Relaxed structures from a DFT study of Mg on Ni's site at the 1/2⟨110⟩ edge dislocation in Ni (Fm-3m)

They can include metastable forms and reference structures, such as a clean host or a free molecule. Learned potentials proposed many of the starting structures, and made any amorphous part.

The defect in the dipole's cell (MgNi743, net moment 476.5 μB), relaxed in RPBE with the first 500 atoms held:
744
Lattice="39.1815 0 0 0.065 24.6281 2.177 0 0 8.7077" pbc="T T T"
Ni 5.108 1.244 0.644
Ni 7.734 1.296 0.631
Ni 10.379 1.299 0.629
Ni 13.014 1.258 0.639
Ni 31.193 6.863 0.636
Ni 33.701 6.915 0.635
Ni 36.202 7.001 0.634
Ni 38.684 7.111 0.64
Ni 26.06 0.731 0.725
Ni 28.665 0.705 0.728
Ni 31.269 0.728 0.726
Ni 23.46 0.802 0.715
Ni 33.866 0.796 0.716
Ni 20.858 0.911 0.698
Ni 36.464 0.9 0.699
Ni 18.248 1.038 0.679
Ni 39.068 1.021 0.682
Ni 2.495 1.144 0.663
Ni 15.633 1.165 0.658
Ni 1.95 7.242 0.672
Ni 16.267 7.271 0.694
Ni 4.35 7.377 0.751
Ni 13.881 7.39 0.792
Ni 6.726 7.414 0.866
Ni 9.112 7.386 0.933
Ni 11.504 7.396 0.901
Ni 17.029 3.124 1.344
Ni 3.725 3.226 1.322
Ni 14.4 3.247 1.309
Ni 6.372 3.305 1.284
Ni 9.052 3.316 1.261
Ni 11.738 3.307 1.273
Ni 24.807 2.797 1.403
Ni 27.382 2.752 1.409
Ni 29.956 2.751 1.409
Ni 32.53 2.794 1.404
Ni 22.227 2.881 1.39
Ni 35.106 2.874 1.392
Ni 19.637 2.994 1.37
Ni 37.691 2.981 1.375
Ni 1.107 3.103 1.352
Ni 32.411 8.943 1.363
Ni 34.887 9.013 1.372
Ni 37.35 9.117 1.386
Ni 0.614 9.246 1.412
Ni 34.765 15.207 1.408
Ni 3.046 9.382 1.454
Ni 15.171 9.404 1.471
Ni 5.475 9.473 1.51
Ni 12.743 9.474 1.529
Ni 37.196 15.342 1.452
Ni 0.458 15.472 1.48
Ni 2.919 15.581 1.495
Ni 5.393 15.655 1.505
Ni 7.874 15.692 1.512
Ni 10.355 15.694 1.513
Ni 12.835 15.663 1.506
Ni 7.901 9.487 1.557
Ni 10.321 9.48 1.565
Ni 7.706 5.32 1.839
Ni 10.4 5.315 1.826
Ni 4.979 5.29 1.928
Ni 13.115 5.297 1.888
Ni 18.449 5.08 2.047
Ni 2.304 5.186 2.016
Ni 15.824 5.208 1.991
Ni 26.131 4.813 2.101
Ni 28.675 4.793 2.104
Ni 31.219 4.811 2.102
Ni 23.583 4.872 2.093
Ni 33.765 4.868 2.095
Ni 21.026 4.964 2.076
Ni 36.318 4.956 2.081
Ni 38.884 5.065 2.058
Ni 33.618 11.035 2.101
Ni 36.073 11.129 2.122
Ni 38.519 11.255 2.146
Ni 6.521 23.87 2.143
Ni 9.123 23.899 2.14
Ni 11.729 23.88 2.143
Ni 1.777 11.389 2.175
Ni 4.22 11.498 2.208
Ni 13.998 11.509 2.219
Ni 6.668 11.551 2.242
Ni 35.863 17.345 2.189
Ni 38.304 17.478 2.225
Ni 1.602 17.592 2.234
Ni 4.101 17.68 2.233
Ni 6.608 17.737 2.232
Ni 11.627 17.743 2.233
Ni 9.118 17.758 2.233
Ni 30.05 23.306 2.238
Ni 32.679 23.351 2.227
Ni 35.293 23.446 2.207
Ni 37.903 23.568 2.189
Ni 1.325 23.69 2.171
Ni 16.931 23.709 2.169
Ni 3.924 23.797 2.155
Ni 14.329 23.814 2.152
Ni 9.111 11.559 2.261
Ni 11.552 11.55 2.251
Ni 1.19 1.083 2.85
Ni 16.941 1.103 2.846
Ni 3.801 1.199 2.83
Ni 14.324 1.217 2.825
Ni 6.419 1.277 2.813
Ni 9.055 1.302 2.806
Ni 11.7 1.285 2.81
Ni 29.938 6.85 2.813
Ni 32.447 6.885 2.813
Ni 34.953 6.954 2.812
Ni 37.446 7.053 2.812
Ni 0.732 7.174 2.829
Ni 17.476 7.196 2.843
Ni 34.812 13.142 2.85
Ni 27.362 0.712 2.904
Ni 29.968 0.711 2.905
Ni 24.76 0.761 2.898
Ni 32.568 0.757 2.899
Ni 35.164 0.845 2.885
Ni 22.16 0.853 2.884
Ni 19.554 0.973 2.865
Ni 37.765 0.959 2.868
Ni 3.156 7.313 2.882
Ni 15.07 7.342 2.914
Ni 37.253 13.266 2.881
Ni 0.512 13.399 2.909
Ni 2.961 13.516 2.931
Ni 5.305 19.762 2.947
Ni 7.85 19.805 2.942
Ni 10.393 19.809 2.942
Ni 12.938 19.773 2.947
Ni 5.539 7.412 2.986
Ni 12.693 7.405 3.028
Ni 5.42 13.593 2.951
Ni 7.882 13.627 2.967
Ni 10.342 13.628 2.97
Ni 12.802 13.6 2.956
Ni 36.792 19.465 3.01
Ni 0.195 19.583 2.977
Ni 2.755 19.685 2.958
Ni 7.917 7.398 3.088
Ni 10.31 7.385 3.107
Ni 34.149 19.347 3.078
Ni 7.709 3.316 3.446
Ni 10.396 3.313 3.439
Ni 38.988 3.041 3.541
Ni 18.335 3.058 3.535
Ni 2.413 3.166 3.515
Ni 15.718 3.189 3.505
Ni 5.044 3.275 3.48
Ni 13.074 3.287 3.467
Ni 33.65 8.973 3.544
Ni 28.669 2.746 3.586
Ni 23.518 2.835 3.574
Ni 26.095 2.769 3.584
Ni 31.243 2.767 3.585
Ni 33.817 2.83 3.576
Ni 20.934 2.935 3.558
Ni 36.397 2.925 3.561
Ni 36.121 9.061 3.555
Ni 38.576 9.179 3.574
Ni 1.832 9.315 3.608
Ni 35.98 15.273 3.609
Ni 38.416 15.409 3.645
Ni 3.975 21.765 3.647
Ni 6.55 21.832 3.638
Ni 11.697 21.841 3.638
Ni 14.274 21.78 3.647
Ni 9.123 21.859 3.636
Ni 4.26 9.437 3.658
Ni 13.957 9.45 3.677
Ni 6.689 9.487 3.714
Ni 9.111 9.482 3.743
Ni 11.531 9.481 3.729
Ni 1.686 15.53 3.666
Ni 4.155 15.623 3.677
Ni 6.633 15.678 3.686
Ni 9.115 15.697 3.69
Ni 11.595 15.683 3.687
Ni 32.739 21.32 3.747
Ni 35.373 21.423 3.711
Ni 37.983 21.548 3.684
Ni 1.394 21.666 3.663
Ni 9.055 5.318 4.001
Ni 11.751 5.312 4.023
Ni 6.346 5.315 4.052
Ni 14.48 5.262 4.12
Ni 19.742 5.019 4.241
Ni 37.598 5.008 4.248
Ni 0.997 5.125 4.218
Ni 17.145 5.144 4.201
Ni 3.63 5.245 4.156
Ni 24.858 4.838 4.275
Ni 27.404 4.798 4.28
Ni 29.947 4.797 4.28
Ni 32.491 4.835 4.277
Ni 22.306 4.915 4.263
Ni 35.04 4.909 4.266
Ni 34.847 11.077 4.288
Ni 37.297 11.19 4.31
Ni 0.557 11.322 4.337
Ni 34.66 17.274 4.329
Ni 2.625 23.747 4.339
Ni 5.222 23.839 4.325
Ni 15.63 23.765 4.337
Ni 7.821 23.89 4.318
Ni 10.426 23.895 4.318
Ni 13.029 23.852 4.323
Ni 2.998 11.449 4.368
Ni 5.444 11.532 4.402
Ni 12.774 11.536 4.413
Ni 7.89 11.559 4.431
Ni 10.331 11.557 4.436
Ni 37.078 17.414 4.389
Ni 0.359 17.538 4.409
Ni 2.849 17.64 4.411
Ni 5.354 17.713 4.409
Ni 12.881 17.723 4.41
Ni 7.863 17.752 4.409
Ni 10.373 17.755 4.41
Ni 31.367 23.322 4.411
Ni 33.986 23.393 4.394
Ni 36.598 23.506 4.375
Ni 18.234 23.647 4.355
Ni 39.206 23.63 4.357
Ni 18.248 1.038 5.032
Ni 39.068 1.021 5.036
Ni 2.495 1.144 5.017
Ni 5.109 1.244 4.998
Ni 15.633 1.165 5.012
Ni 7.734 1.296 4.985
Ni 10.379 1.299 4.983
Ni 13.014 1.258 4.993
Ni 31.193 6.863 4.99
Ni 33.701 6.915 4.989
Ni 36.202 7.001 4.988
Ni 38.684 7.111 4.994
Ni 1.95 7.242 5.026
Ni 16.267 7.271 5.048
Ni 36.033 13.2 5.043
Ni 26.06 0.731 5.079
Ni 28.665 0.706 5.082
Ni 31.269 0.728 5.08
Ni 23.46 0.802 5.069
Ni 33.866 0.796 5.069
Ni 20.858 0.911 5.052
Ni 36.464 0.9 5.053
Ni 4.35 7.376 5.105
Ni 13.881 7.39 5.146
Ni 38.473 13.333 5.073
Ni 1.735 13.461 5.097
Ni 4.189 13.56 5.118
Ni 6.651 13.615 5.137
Ni 9.112 13.63 5.148
Ni 11.572 13.618 5.142
Ni 1.477 19.636 5.143
Ni 4.031 19.727 5.128
Ni 14.212 19.741 5.128
Ni 6.578 19.788 5.12
Ni 9.122 19.812 5.119
Ni 11.665 19.796 5.121
Ni 6.726 7.414 5.22
Ni 35.48 19.403 5.214
Ni 38.089 19.525 5.168
Ni 9.112 7.386 5.287
Ni 11.504 7.395 5.255
Ni 6.372 3.305 5.638
Ni 9.051 3.316 5.615
Ni 11.738 3.307 5.626
Ni 22.227 2.881 5.744
Ni 35.106 2.874 5.746
Ni 19.637 2.994 5.724
Ni 37.691 2.981 5.728
Ni 1.107 3.103 5.706
Ni 17.029 3.124 5.698
Ni 3.725 3.226 5.675
Ni 14.4 3.247 5.663
Ni 32.411 8.943 5.716
Ni 34.887 9.013 5.726
Ni 37.35 9.117 5.739
Ni 24.807 2.797 5.757
Ni 27.382 2.752 5.762
Ni 29.956 2.751 5.763
Ni 32.53 2.794 5.758
Ni 0.614 9.246 5.765
Ni 3.046 9.382 5.808
Ni 15.171 9.404 5.825
Ni 34.765 15.207 5.761
Ni 37.196 15.342 5.806
Ni 0.458 15.472 5.834
Ni 2.919 15.581 5.849
Ni 0.1 21.609 5.85
Ni 2.686 21.719 5.832
Ni 15.564 21.736 5.831
Ni 5.263 21.803 5.819
Ni 12.985 21.815 5.818
Ni 7.837 21.851 5.813
Ni 10.41 21.855 5.814
Ni 5.475 9.473 5.864
Ni 7.901 9.487 5.911
Ni 10.321 9.48 5.919
Ni 12.743 9.474 5.883
Ni 5.393 15.655 5.858
Ni 7.874 15.692 5.866
Ni 10.355 15.694 5.867
Ni 12.835 15.663 5.86
Ni 34.06 21.365 5.905
Ni 36.681 21.485 5.874
Ni 7.706 5.32 6.193
Ni 10.4 5.315 6.18
Ni 13.115 5.297 6.241
Ni 15.824 5.208 6.345
Ni 4.98 5.29 6.282
Ni 23.583 4.872 6.447
Ni 33.765 4.868 6.449
Ni 21.026 4.964 6.43
Ni 36.318 4.956 6.435
Ni 18.449 5.08 6.401
Ni 38.884 5.065 6.412
Ni 2.304 5.186 6.37
Ni 26.131 4.813 6.455
Ni 28.675 4.793 6.458
Ni 31.219 4.811 6.456
Ni 33.618 11.035 6.455
Ni 36.073 11.129 6.476
Ni 38.519 11.255 6.5
Ni 1.777 11.389 6.529
Ni 35.863 17.345 6.543
Ni 37.903 23.568 6.542
Ni 1.325 23.69 6.525
Ni 16.931 23.709 6.523
Ni 3.924 23.797 6.508
Ni 14.329 23.814 6.506
Ni 6.521 23.87 6.497
Ni 9.123 23.899 6.494
Ni 11.729 23.88 6.496
Ni 4.22 11.498 6.562
Ni 13.998 11.509 6.572
Ni 6.668 11.551 6.596
Ni 9.111 11.559 6.614
Ni 11.552 11.55 6.605
Ni 38.304 17.478 6.579
Ni 1.602 17.592 6.588
Ni 4.101 17.68 6.587
Ni 6.608 17.737 6.586
Ni 11.627 17.743 6.587
Ni 9.118 17.758 6.587
Ni 30.05 23.306 6.592
Ni 32.679 23.351 6.581
Ni 35.293 23.446 6.561
Ni 35.164 0.845 7.239
Ni 22.16 0.853 7.238
Ni 19.554 0.973 7.219
Ni 37.765 0.959 7.222
Ni 1.19 1.083 7.204
Ni 16.941 1.103 7.2
Ni 3.801 1.199 7.184
Ni 14.324 1.217 7.179
Ni 6.419 1.277 7.167
Ni 9.056 1.302 7.16
Ni 11.699 1.285 7.164
Ni 29.938 6.85 7.167
Ni 32.447 6.885 7.167
Ni 34.953 6.954 7.166
Ni 37.446 7.053 7.167
Ni 0.732 7.174 7.183
Ni 17.476 7.196 7.197
Ni 3.156 7.313 7.236
Ni 34.812 13.142 7.204
Ni 37.253 13.266 7.235
Ni 27.362 0.712 7.258
Ni 29.968 0.711 7.259
Ni 24.76 0.761 7.252
Ni 32.568 0.757 7.253
Ni 15.07 7.342 7.268
Ni 5.539 7.412 7.34
Ni 0.512 13.399 7.263
Ni 2.961 13.516 7.285
Ni 5.42 13.593 7.305
Ni 7.882 13.627 7.321
Ni 10.342 13.628 7.324
Ni 12.802 13.6 7.31
Ni 0.195 19.583 7.331
Ni 2.755 19.685 7.312
Ni 5.305 19.762 7.3
Ni 7.85 19.805 7.296
Ni 10.393 19.809 7.296
Ni 12.938 19.773 7.301
Ni 7.917 7.398 7.442
Ni 12.694 7.405 7.382
Ni 34.149 19.347 7.432
Ni 36.792 19.465 7.364
Ni 10.31 7.385 7.461
Ni 5.044 3.275 7.834
Ni 7.709 3.316 7.8
Ni 10.396 3.314 7.793
Ni 13.074 3.287 7.821
Ni 28.669 2.746 7.94
Ni 23.518 2.835 7.928
Ni 26.095 2.769 7.938
Ni 31.243 2.767 7.939
Ni 33.817 2.83 7.93
Ni 20.934 2.935 7.912
Ni 36.397 2.925 7.915
Ni 38.988 3.041 7.895
Ni 18.335 3.058 7.889
Ni 2.413 3.167 7.869
Ni 15.718 3.19 7.859
Ni 33.65 8.973 7.898
Ni 36.121 9.061 7.909
Ni 38.576 9.179 7.928
Ni 1.832 9.315 7.962
Ni 4.26 9.437 8.012
Ni 13.957 9.45 8.031
Ni 35.98 15.273 7.963
Ni 38.416 15.409 7.999
Ni 1.686 15.53 8.02
Ni 4.155 15.623 8.031
Ni 6.633 15.678 8.04
Ni 9.115 15.697 8.045
Ni 11.595 15.683 8.042
Ni 37.984 21.548 8.038
Ni 1.394 21.666 8.017
Ni 3.975 21.765 8.001
Ni 6.55 21.832 7.992
Ni 11.697 21.841 7.992
Ni 14.274 21.78 8.001
Ni 9.123 21.859 7.99
Ni 6.689 9.487 8.068
Ni 9.111 9.482 8.098
Ni 11.531 9.481 8.083
Ni 32.739 21.32 8.101
Ni 35.373 21.423 8.065
Ni 6.346 5.315 8.406
Ni 9.054 5.318 8.355
Ni 11.751 5.312 8.377
Ni 3.63 5.245 8.51
Ni 14.48 5.262 8.474
Ni 24.858 4.838 8.629
Ni 27.404 4.798 8.634
Ni 29.947 4.797 8.635
Ni 32.491 4.835 8.631
Ni 22.306 4.915 8.617
Ni 35.04 4.909 8.62
Ni 19.742 5.019 8.595
Ni 37.598 5.008 8.602
Ni 0.997 5.125 8.572
Ni 17.145 5.144 8.556
Ni 34.847 11.077 8.642
Ni 37.297 11.19 8.664
Ni 0.557 11.322 8.691
Ni 2.998 11.449 8.722
Ni 34.66 17.274 8.683
Ni 37.078 17.414 8.743
Ni 33.986 23.393 8.749
Ni 36.598 23.506 8.729
Ni 18.234 23.647 8.709
Ni 39.206 23.63 8.711
Ni 2.625 23.747 8.694
Ni 5.222 23.839 8.679
Ni 15.63 23.765 8.691
Ni 7.821 23.89 8.672
Ni 10.426 23.895 8.672
Ni 13.029 23.852 8.677
Ni 5.444 11.532 8.757
Ni 12.774 11.536 8.767
Ni 7.89 11.559 8.785
Ni 10.331 11.557 8.79
Ni 0.359 17.538 8.763
Ni 2.85 17.64 8.765
Ni 5.354 17.713 8.763
Ni 12.881 17.723 8.764
Ni 7.863 17.752 8.763
Ni 10.373 17.755 8.764
Ni 31.367 23.322 8.765
Ni 36.033 13.2 9.397
Ni 38.473 13.333 9.427
Ni 1.735 13.461 9.452
Ni 4.189 13.56 9.472
Ni 6.651 13.615 9.491
Ni 9.112 13.63 9.502
Ni 11.572 13.618 9.496
Ni 38.089 19.525 9.522
Ni 1.477 19.636 9.497
Ni 4.031 19.727 9.482
Ni 14.212 19.741 9.482
Ni 6.578 19.788 9.475
Ni 9.121 19.812 9.473
Ni 11.665 19.796 9.475
Ni 35.48 19.403 9.569
Ni 36.681 21.485 10.228
Ni 0.1 21.609 10.204
Ni 2.686 21.719 10.186
Ni 15.564 21.736 10.185
Ni 5.263 21.803 10.173
Ni 12.985 21.815 10.173
Ni 7.837 21.851 10.168
Ni 10.41 21.855 10.168
Ni 34.06 21.365 10.259
Ni 28.683 6.847 0.636
Ni 23.667 6.917 0.637
Ni 26.174 6.864 0.637
Ni 21.17 7.007 0.638
Ni 18.698 7.128 0.649
Ni 24.971 8.941 1.367
Ni 27.45 8.913 1.357
Ni 29.93 8.911 1.356
Ni 22.497 9.013 1.378
Ni 20.04 9.131 1.393
Ni 17.599 9.268 1.423
Ni 25.087 15.13 1.39
Ni 32.34 15.127 1.351
Ni 22.616 15.221 1.443
Ni 20.196 15.357 1.453
Ni 17.757 15.49 1.481
Ni 15.303 15.595 1.496
Ni 28.708 17.221 1.935
Ni 26.321 17.205 1.982
Ni 31.095 17.195 1.989
Ni 23.775 11.021 2.119
Ni 26.234 10.991 2.084
Ni 28.695 10.974 2.074
Ni 31.156 10.986 2.082
Ni 21.323 11.142 2.126
Ni 23.939 17.218 2.074
Ni 33.47 17.216 2.103
Ni 18.878 11.271 2.15
Ni 16.44 11.409 2.182
Ni 21.539 17.363 2.178
Ni 19.104 17.495 2.225
Ni 16.628 17.609 2.234
Ni 14.132 17.694 2.234
Ni 27.406 23.311 2.238
Ni 24.773 23.359 2.226
Ni 22.152 23.458 2.209
Ni 19.537 23.585 2.189
Ni 24.92 6.886 2.814
Ni 27.428 6.851 2.813
Ni 22.417 6.958 2.814
Ni 19.93 7.065 2.817
Ni 27.48 13.048 2.786
Ni 29.921 13.045 2.787
Ni 25.035 13.069 2.827
Ni 32.366 13.066 2.815
Ni 22.587 13.148 2.86
Ni 20.146 13.277 2.879
Ni 17.707 13.416 2.909
Ni 15.259 13.531 2.934
Ni 20.637 19.481 3.022
Ni 18.049 19.601 2.981
Ni 15.487 19.702 2.959
Ni 23.296 19.355 3.088
Ni 26.027 19.3 3.182
Ni 28.721 19.288 3.222
Ni 31.426 19.288 3.183
Ni 26.21 8.925 3.537
Ni 28.691 8.907 3.531
Ni 31.171 8.922 3.535
Ni 26.3 15.124 3.504
Ni 28.711 15.123 3.478
Ni 31.127 15.117 3.502
Ni 23.733 8.973 3.551
Ni 21.266 9.071 3.56
Ni 18.816 9.195 3.582
Ni 16.384 9.34 3.622
Ni 23.854 15.165 3.554
Ni 33.553 15.156 3.557
Ni 21.403 15.283 3.604
Ni 18.979 15.425 3.645
Ni 16.534 15.547 3.665
Ni 14.07 15.634 3.678
Ni 24.709 21.332 3.746
Ni 22.067 21.43 3.715
Ni 19.45 21.564 3.687
Ni 16.856 21.684 3.664
Ni 27.384 21.295 3.78
Ni 30.069 21.288 3.779
Ni 27.509 17.217 4.125
Ni 29.903 17.212 4.127
Ni 25.124 17.211 4.201
Ni 32.281 17.19 4.221
Ni 25.005 11.008 4.277
Ni 27.468 10.976 4.252
Ni 29.927 10.975 4.253
Ni 32.388 11.004 4.268
Ni 22.546 11.084 4.297
Ni 20.096 11.2 4.312
Ni 17.658 11.341 4.342
Ni 22.739 17.277 4.304
Ni 15.219 11.466 4.377
Ni 20.33 17.426 4.388
Ni 17.871 17.555 4.409
Ni 15.383 17.655 4.411
Ni 26.086 23.328 4.41
Ni 28.729 23.304 4.416
Ni 23.462 23.402 4.393
Ni 20.846 23.517 4.375
Ni 28.683 6.846 4.989
Ni 23.667 6.917 4.99
Ni 26.174 6.863 4.99
Ni 21.17 7.007 4.99
Ni 18.697 7.126 5.002
Ni 28.703 13.044 4.96
Ni 23.81 13.111 5.025
Ni 26.263 13.052 4.979
Ni 31.144 13.05 4.975
Ni 33.59 13.096 5.009
Ni 21.361 13.204 5.045
Ni 18.925 13.347 5.073
Ni 16.483 13.478 5.099
Ni 14.03 13.571 5.122
Ni 16.767 19.654 5.145
Ni 21.965 19.407 5.226
Ni 19.341 19.54 5.174
Ni 24.674 19.342 5.308
Ni 32.793 19.306 5.309
Ni 27.376 19.29 5.392
Ni 30.069 19.285 5.389
Ni 24.971 8.939 5.719
Ni 27.452 8.908 5.709
Ni 29.932 8.909 5.71
Ni 22.497 9.011 5.73
Ni 20.037 9.125 5.745
Ni 25.088 15.14 5.665
Ni 27.504 15.121 5.661
Ni 29.92 15.118 5.66
Ni 32.34 15.127 5.704
Ni 22.619 15.217 5.718
Ni 17.598 9.267 5.777
Ni 20.199 15.35 5.804
Ni 17.758 15.488 5.831
Ni 15.303 15.595 5.849
Ni 26.048 21.313 5.944
Ni 31.409 21.295 5.942
Ni 23.383 21.379 5.906
Ni 20.758 21.494 5.875
Ni 18.152 21.625 5.851
Ni 28.727 21.29 5.961
Ni 26.307 17.195 6.342
Ni 28.705 17.22 6.289
Ni 31.094 17.195 6.342
Ni 26.245 10.97 6.434
Ni 28.699 10.971 6.427
Ni 31.158 10.985 6.436
Ni 23.936 17.28 6.41
Ni 23.775 11.028 6.459
Ni 21.312 11.116 6.475
Ni 18.875 11.27 6.504
Ni 16.439 11.409 6.536
Ni 33.469 17.216 6.456
Ni 21.551 17.336 6.541
Ni 19.54 23.582 6.541
Ni 19.106 17.492 6.578
Ni 16.63 17.608 6.588
Ni 14.133 17.694 6.587
Ni 27.407 23.312 6.592
Ni 24.772 23.36 6.58
Ni 22.152 23.457 6.561
Ni 27.487 13.043 7.141
Ni 29.926 13.042 7.141
Ni 27.429 6.849 7.167
Ni 24.92 6.885 7.168
Ni 22.417 6.957 7.167
Ni 19.929 7.062 7.171
Ni 25.054 13.031 7.158
Ni 22.567 13.102 7.194
Ni 32.368 13.066 7.168
Ni 20.141 13.274 7.235
Ni 17.703 13.415 7.263
Ni 15.257 13.53 7.288
Ni 18.052 19.599 7.334
Ni 15.488 19.702 7.312
Ni 23.304 19.376 7.446
Ni 20.647 19.473 7.371
Ni 26.024 19.31 7.533
Ni 31.426 19.288 7.536
Ni 28.724 19.289 7.575
Ni 28.728 15.122 7.832
Ni 26.211 8.919 7.892
Ni 28.69 8.908 7.886
Ni 31.171 8.922 7.89
Ni 23.733 8.973 7.902
Ni 21.265 9.064 7.915
Ni 18.817 9.197 7.937
Ni 26.33 15.124 7.85
Ni 31.131 15.117 7.856
Mg 23.85 15.171 7.908
Ni 33.553 15.156 7.911
Ni 16.385 9.34 7.976
Ni 21.371 15.288 7.967
Ni 18.962 15.425 7.999
Ni 16.53 15.547 8.019
Ni 14.069 15.634 8.032
Ni 19.453 21.562 8.038
Ni 16.857 21.684 8.017
Ni 24.71 21.337 8.104
Ni 27.385 21.296 8.135
Ni 30.07 21.289 8.133
Ni 22.065 21.44 8.067
Ni 27.519 17.216 8.475
Ni 29.909 17.214 8.481
Ni 25.005 11 8.627
Ni 27.464 10.979 8.609
Ni 29.925 10.976 8.607
Ni 32.387 11.005 8.622
Ni 22.546 11.072 8.649
Ni 32.284 17.19 8.575
Ni 25.147 17.255 8.571
Ni 20.101 11.205 8.669
Ni 17.66 11.342 8.697
Ni 15.22 11.466 8.731
Ni 22.728 17.339 8.685
Ni 20.32 17.427 8.739
Ni 23.461 23.404 8.748
Ni 20.844 23.52 8.729
Ni 17.866 17.557 8.763
Ni 15.381 17.655 8.765
Ni 26.087 23.329 8.765
Ni 28.729 23.304 8.771
Ni 28.699 13.046 9.314
Ni 26.248 13.067 9.324
Ni 31.143 13.051 9.33
Ni 23.809 13.061 9.395
Ni 33.589 13.096 9.363
Ni 21.377 13.22 9.392
Ni 18.929 13.349 9.426
Ni 16.484 13.478 9.453
Ni 14.031 13.57 9.476
Ni 19.338 19.543 9.528
Ni 16.766 19.655 9.499
Ni 21.946 19.444 9.588
Ni 24.647 19.334 9.679
Ni 27.374 19.291 9.741
Ni 30.069 19.287 9.744
Ni 32.792 19.307 9.663
Ni 27.502 15.125 10.015
Ni 29.919 15.12 10.017
Ni 20.751 21.505 10.233
Ni 18.151 21.627 10.205
Ni 26.045 21.307 10.298
Ni 28.726 21.29 10.315
Ni 31.409 21.296 10.296
Ni 23.382 21.384 10.263
